Relaxed structures: I-42d MgGeAs2(001) on R-3m RbLaO2(10-14)

4 cells of MgGeAs2(001) on 5 of RbLaO2(10-14), with [1-10] along [3-2-1-1]; the film is strained by +3.5% and −1.0% in the plane and −1.7% along its normal. The learned potential PET-MAD placed the film on the substrate, for up to three pairs of terminations. DFT then relaxed up to 6 Å on each side of the interface, with the rest of the substrate held and the rest of the film rigid, and the same atoms of each slab alone.

The interface (64 As, 32 Ge, 35 La, 32 Mg, 70 O and 35 Rb atoms), relaxed in r2SCAN+rVV10:
268
Lattice="3.7224 7.7844 0 -14.8894 7.7844 0 0 0 56" pbc="T T F"
Rb -7.441 4.903 7.6
Rb -3.719 4.903 7.6
Rb 0.004 4.903 7.6
Rb -11.164 12.687 7.6
Rb -7.441 12.687 7.6
O -13.03 7.276 7.802
O -9.307 7.276 7.802
O -5.585 7.276 7.802
O -1.862 7.276 7.802
O 1.86 7.276 7.802
La -0.002 0.943 7.918
La -11.169 8.727 7.918
La -7.446 8.727 7.918
La -3.724 8.727 7.918
La -0.002 8.727 7.918
O -1.861 2.611 8.1
O -13.028 10.395 8.1
O -9.306 10.395 8.1
O -5.584 10.395 8.1
O -1.861 10.395 8.1
O 0.003 1.218 10.242
O -11.164 9.002 10.242
O -7.442 9.002 10.242
O -3.72 9.002 10.242
O 0.003 9.002 10.242
La -1.864 2.841 10.469
Rb -9.303 6.656 10.536
Rb -5.58 6.656 10.536
Rb -1.858 6.656 10.536
Rb 1.865 6.656 10.536
La -13.031 10.625 10.469
La -9.309 10.625 10.469
La -5.586 10.625 10.469
La -1.864 10.625 10.469
Rb -9.303 14.44 10.536
O -7.444 4.396 10.747
O -3.722 4.396 10.747
O 0 4.396 10.747
O -11.167 12.181 10.747
O -7.445 12.181 10.747
O -5.584 2.97 12.959
O -1.861 2.97 12.959
O -13.028 10.754 12.959
O -9.306 10.754 12.959
O -5.584 10.754 12.959
Rb 0 0.665 13.197
La -7.445 4.557 13.197
La -3.722 4.557 13.197
La 0 4.557 13.197
Rb -11.167 8.449 13.197
Rb -7.445 8.449 13.197
Rb -3.722 8.449 13.197
Rb 0 8.449 13.197
La -11.167 12.341 13.197
La -7.445 12.341 13.197
O -9.306 6.144 13.435
O -5.584 6.144 13.435
O -1.861 6.144 13.435
O 1.861 6.144 13.435
O -9.306 13.928 13.435
O -7.445 4.75 15.647
O -3.722 4.75 15.647
O 0 4.75 15.647
O -11.167 12.534 15.647
O -7.445 12.534 15.647
Rb -1.861 2.445 15.885
La -9.306 6.337 15.885
La -5.584 6.337 15.885
La -1.861 6.337 15.885
La 1.861 6.337 15.885
Rb -13.028 10.229 15.885
Rb -9.306 10.229 15.885
Rb -5.583 10.229 15.885
Rb -1.861 10.229 15.885
La -9.306 14.121 15.885
O 0 0.139 16.123
O -11.167 7.924 16.123
O -7.445 7.923 16.123
O -3.722 7.924 16.123
O 0 7.923 16.123
O -9.306 6.53 18.335
O -5.584 6.53 18.335
O -1.861 6.53 18.335
O 1.861 6.53 18.335
O -9.306 14.314 18.335
La 0 0.332 18.573
Rb -7.445 4.224 18.573
Rb -3.722 4.224 18.573
Rb 0 4.224 18.573
La -11.167 8.117 18.573
La -7.445 8.117 18.573
La -3.722 8.117 18.573
La 0 8.117 18.573
Rb -11.167 12.009 18.573
Rb -7.445 12.009 18.573
O -1.861 1.919 18.811
O -13.028 9.703 18.811
O -9.306 9.703 18.811
O -5.584 9.703 18.811
O -1.861 9.703 18.811
O -0.042 0.511 21.004
O -11.145 8.291 21.03
O -7.431 8.314 21.031
O -3.726 8.329 21.023
O -0.009 8.31 21.032
Rb -1.826 5.932 21.199
Rb 1.864 5.982 21.175
Rb -9.319 13.815 21.203
La -1.853 2.031 21.293
Rb -5.617 6.016 21.277
La -13.038 9.836 21.308
La -9.318 9.863 21.264
La -5.592 9.912 21.288
La -1.866 9.893 21.27
Rb -9.308 6.075 21.424
O -11.183 11.447 21.468
O -0.056 3.617 21.607
O -3.69 3.654 21.561
O -7.446 11.53 21.561
O -3.729 11.528 21.657
O -1.894 10.091 23.645
O -5.623 10.208 23.639
O -13.021 10.11 23.651
O -9.294 10.144 23.657
O 1.81 5.427 23.799
La -11.18 11.772 23.822
O -9.31 13.201 23.843
O -1.818 2.086 23.946
La -3.767 3.97 23.915
O -1.865 5.306 23.887
Rb -3.589 7.681 23.877
La -7.581 11.698 23.892
La 0.088 3.953 23.972
Rb -0.128 7.643 24.017
La -3.678 11.569 24.025
O -5.597 5.337 24.064
Rb -7.244 7.827 24.219
Rb -11.186 7.974 24.32
Rb -11.091 15.44 24.386
O -9.23 5.592 24.478
As -2.191 2.04 25.822
As -9.777 5.595 26.255
As -4.811 8.588 26.753
As -12.217 11.939 26.842
Ge -8.318 7.399 27.421
Mg -6.08 11.008 27.505
Mg -4.548 6.161 27.768
Mg 1.256 8.053 27.791
Ge -1.42 2.814 28.014
Ge -10.508 12.872 28.024
Mg -11.887 9.764 28.11
Ge -3.135 9.297 28.181
As -2.677 4.737 28.93
As -8.395 12.036 28.914
As -10.048 8.272 29.034
As -6.742 6.426 29.069
As -1.069 8.382 29.052
As 0.719 2.589 29.178
As 3.009 6.704 29.199
As -4.556 10.597 29.557
Mg -3.71 2.703 30.331
Mg 1.873 4.623 30.359
Mg -11.218 6.347 30.373
Ge -9.282 10.228 30.395
Ge -1.832 6.486 30.455
Mg -5.633 8.351 30.46
Ge 0.082 0.724 30.6
Ge -7.366 4.71 30.65
As -0.003 5.685 31.848
As -3.657 7.314 31.847
As -11.094 11.177 31.759
As -1.842 1.502 31.851
As -5.563 3.748 31.911
As -9.3 5.422 31.914
As -13.002 7.612 31.895
As -7.467 9.561 31.872
Mg -0.901 3.586 33.179
Ge -4.625 5.531 33.217
Mg -8.345 7.479 33.179
Ge 0.959 7.477 33.217
Ge -12.069 9.423 33.217
Mg -2.762 9.425 33.179
Ge -6.486 11.369 33.217
Mg -10.207 13.317 33.179
As 1.091 2.671 34.588
As -2.893 4.504 34.585
As 2.691 6.45 34.585
As -6.353 6.563 34.588
As -10.338 8.396 34.585
As -0.77 8.509 34.588
As -4.754 10.343 34.585
As -8.214 12.402 34.588
Mg 0.029 0.668 35.92
Ge -3.691 2.616 35.923
Mg -7.415 4.56 35.92
Ge 1.892 4.562 35.923
Ge -11.136 6.508 35.923
Mg -1.832 6.506 35.92
Ge -5.552 8.454 35.923
Mg -9.277 10.398 35.92
As -1.874 1.801 37.307
As -5.513 3.422 37.307
As 0.07 5.369 37.307
As -9.319 5.693 37.307
As -12.958 7.315 37.307
As -3.735 7.639 37.307
As -7.374 9.261 37.307
As -11.18 11.531 37.307
Mg -4.623 5.532 38.619
Mg 0.961 7.479 38.619
Mg -12.068 9.425 38.619
Mg -6.484 11.371 38.619
Ge -0.902 3.585 38.657
Ge -8.347 7.477 38.657
Ge -2.763 9.423 38.657
Ge -10.208 13.315 38.657
As 0.83 2.558 40.025
As -2.631 4.617 40.028
As -6.615 6.45 40.025
As 2.953 6.563 40.028
As -1.032 8.396 40.025
As -10.076 8.509 40.028
As -4.492 10.455 40.028
As -8.476 12.289 40.025
Ge 0.031 0.67 41.363
Mg -3.693 2.614 41.36
Ge -7.413 4.562 41.363
Mg 1.891 4.56 41.36
Mg -11.138 6.506 41.36
Ge -1.83 6.508 41.363
Mg -5.554 8.452 41.36
Ge -9.275 10.4 41.363
As -1.791 1.476 42.747
As -5.596 3.747 42.747
As -9.235 5.369 42.747
As -0.013 5.693 42.747
As -3.652 7.315 42.747
As -13.041 7.639 42.747
As -7.458 9.585 42.747
As -11.097 11.207 42.747
Mg -0.922 3.564 44.095
Ge -4.608 5.544 44.072
Mg -8.367 7.456 44.095
Ge 0.975 7.49 44.072
Ge -12.053 9.436 44.072
Mg -2.784 9.402 44.095
Ge -6.469 11.383 44.072
Mg -10.228 13.294 44.095
As 1.117 2.644 45.489
As -2.893 4.571 45.524
As -6.327 6.536 45.489
As 2.691 6.517 45.524
As -10.337 8.463 45.524
As -0.744 8.482 45.489
As -4.754 10.409 45.524
As -8.188 12.374 45.489
Ge -4.189 2.819 46.621
Ge 1.395 4.766 46.621
Ge -11.634 6.712 46.621
Ge -6.05 8.658 46.621
Mg -7.009 4.432 46.904
Mg -1.426 6.378 46.904
Mg -14.454 8.324 46.904
Mg -8.871 10.27 46.904
As -0.073 4.745 48.34
As -7.518 8.637 48.34
As -1.934 10.583 48.34
As -9.379 14.475 48.34

The strained slab of I-42d MgGeAs2(001) alone (64 As, 32 Ge and 32 Mg atoms), relaxed in r2SCAN+rVV10:
128
Lattice="3.7224 7.7844 0 -14.8894 7.7844 0 0 0 35.84" pbc="T T F"
As -2.725 2.287 6.992
As -10.17 6.179 6.993
As -4.586 8.125 6.993
As -12.032 12.017 6.992
Mg -4.455 5.873 8.209
Mg 1.128 7.819 8.208
Mg -11.901 9.765 8.208
Mg -6.317 11.711 8.209
Ge -1.323 3.131 8.543
Ge -8.767 7.023 8.544
Ge -3.183 8.969 8.544
Ge -10.629 12.861 8.543
As 0.743 2.465 9.636
As -6.7 6.357 9.636
As -1.117 8.304 9.636
As -8.563 12.196 9.636
As -2.718 4.685 9.742
As 2.865 6.631 9.741
As -10.164 8.578 9.742
As -4.58 10.524 9.742
Mg -3.836 2.605 10.946
Mg 1.747 4.551 10.946
Mg -11.281 6.497 10.946
Mg -5.697 8.443 10.946
Ge -0.039 0.677 11.123
Ge -7.483 4.569 11.124
Ge -1.9 6.516 11.124
Ge -9.344 10.408 11.123
As -1.921 1.499 12.426
As -9.366 5.391 12.426
As -3.782 7.337 12.426
As -11.227 11.23 12.426
As -5.667 3.732 12.47
As -0.083 5.678 12.47
As -13.112 7.624 12.47
As -7.528 9.57 12.47
Mg -0.998 3.589 13.764
Ge -4.722 5.534 13.802
Mg -8.443 7.482 13.764
Ge 0.862 7.48 13.802
Ge -12.166 9.426 13.802
Mg -2.859 9.428 13.764
Ge -6.583 11.372 13.802
Mg -10.304 13.32 13.764
As 0.994 2.674 15.172
As -2.99 4.507 15.17
As 2.594 6.453 15.17
As -6.45 6.566 15.172
As -10.435 8.399 15.17
As -0.867 8.512 15.172
As -4.851 10.346 15.17
As -8.312 12.405 15.172
Mg -0.068 0.671 16.505
Ge -3.788 2.619 16.508
Mg -7.513 4.563 16.505
Ge 1.795 4.565 16.508
Ge -11.233 6.511 16.508
Mg -1.929 6.509 16.505
Ge -5.649 8.457 16.508
Mg -9.374 10.401 16.505
As -1.971 1.804 17.892
As -5.61 3.425 17.892
As -0.027 5.372 17.892
As -9.416 5.696 17.892
As -13.055 7.318 17.892
As -3.832 7.642 17.892
As -7.471 9.264 17.892
As -11.277 11.534 17.892
Ge -0.999 3.588 19.242
Mg -4.72 5.535 19.204
Ge -8.444 7.48 19.242
Mg 0.863 7.482 19.204
Mg -12.165 9.428 19.204
Ge -2.861 9.426 19.242
Mg -6.581 11.374 19.204
Ge -10.305 13.318 19.242
As 0.732 2.561 20.61
As -2.728 4.62 20.612
As -6.712 6.453 20.61
As 2.856 6.566 20.612
As -1.129 8.399 20.61
As -10.173 8.512 20.612
As -4.589 10.458 20.612
As -8.574 12.292 20.61
Ge -0.066 0.673 21.947
Mg -3.79 2.617 21.945
Ge -7.511 4.565 21.947
Mg 1.793 4.563 21.945
Mg -11.235 6.509 21.945
Ge -1.927 6.511 21.947
Mg -5.651 8.455 21.945
Ge -9.372 10.403 21.947
As -1.888 1.479 23.331
As -5.694 3.75 23.332
As -9.333 5.372 23.331
As -0.11 5.696 23.332
As -3.749 7.318 23.331
As -13.138 7.642 23.332
As -7.555 9.588 23.332
As -11.194 11.21 23.331
Mg -1.02 3.567 24.679
Ge -4.705 5.547 24.657
Mg -8.464 7.459 24.679
Ge 0.878 7.493 24.657
Ge -12.15 9.439 24.657
Mg -2.881 9.405 24.679
Ge -6.567 11.386 24.657
Mg -10.326 13.297 24.679
As 1.02 2.647 26.073
As -2.99 4.574 26.108
As -6.425 6.539 26.073
As 2.594 6.52 26.108
As -10.434 8.466 26.108
As -0.841 8.485 26.073
As -4.851 10.412 26.108
As -8.286 12.377 26.073
Ge -4.286 2.822 27.206
Ge 1.298 4.769 27.206
Ge -11.731 6.715 27.206
Ge -6.147 8.661 27.206
Mg -7.107 4.435 27.488
Mg -1.523 6.381 27.488
Mg -14.551 8.327 27.488
Mg -8.968 10.273 27.488
As -0.17 4.748 28.925
As -7.615 8.64 28.925
As -2.031 10.586 28.925
As -9.476 14.478 28.925
